Computed properties of Rb2Ag2HfSe4 (C222)

Rb2Ag2HfSe4 was built from Rb2Ag2HfS4 (C222; itself a constructed crystal) by replacing S by Se.

The geometry is from r2SCAN (VASP, 520 eV cutoff) under symmetry constraints. Single-point runs followed with G0W0@HSE06 (VASP). Values from PBEsol (VASP) follow a separate relaxation.

Computing times, on virtual CPUs of a shared Intel Xeon server
Method | k-points | One run
r2SCAN (VASP) | 4×4×4 | 4 min on 2 CPUs
PBEsol (VASP) | 4×4×4 | 2.8 min on 1 CPU
revTPSS (VASP) | 4×4×4 | 8.8 min on 1 CPU
rMS-RPBEl (VASP) | 4×4×4 | 5.1 min on 2 CPUs
HSE06 (VASP) | 3×3×3 | 4 min on 16 CPUs
TPSSh (VASP) | 3×3×3 | 6.2 min on 16 CPUs
G0W0@HSE06 (VASP) | 2×2×2 | 29 min on 16 CPUs
evGW0@PBEsol (VASP) | 2×2×2 | 44 min on 16 CPUs
One run is the wall time to compute the 9-atom cell from scratch, at fixed geometry with those k-points, plus any analysis of its bands, orbitals and charges, which differs between methods. Semilocal runs correct the energies, forces and stresses of HSE06 (VASP) and TPSSh (VASP) for a coarse k-mesh, and a single run's time leaves them out.

The G0W0@HSE06 gap is rough, as its basis and k-mesh aren't fully converged.

data_Rb2Ag2HfSe4
_symmetry_space_group_name_H-M 'C222'
_symmetry_Int_Tables_number 21
_cell_length_a 6.255
_cell_length_b 14.01
_cell_length_c 6.229
_cell_angle_alpha 90
_cell_angle_beta 90
_cell_angle_gamma 90
loop_
_atom_site_label
_atom_site_fract_x
_atom_site_fract_y
_atom_site_fract_z
Se1 0.2292 0.6082 0.2287
Rb1 0.25 0.25 0.2641
Ag1 0 0 0
Ag2 0 0.5 0.5
Hf1 0 0.5 0

Property | Method and value
Band gap (eV) | r2SCAN gives 2.04, G0W0@HSE06 gives 3.00, PBEsol gives 1.55
Formation energy (eV/atom) | r2SCAN gives −1.140, PBEsol gives −0.956
Volume per atom (Å³) | r2SCAN gives 30.33, PBEsol gives 28.88
Mean static permittivity | PBEsol gives 9.4
Bulk modulus (GPa) | r2SCAN gives 23, PBEsol gives 25
Harmonic-mean electron mass (m_e) | r2SCAN gives 0.346, PBEsol gives 0.297

In r2SCAN the gap is indirect; the valence edge is mainly Se p and Ag d; the conduction edge is mainly Ag s and Se s. The self-consistent evGW0@PBEsol in the program VASP gives a band gap of 2.76 eV.

At 0 K, PBEsol finds no imaginary vibration at the zone centre.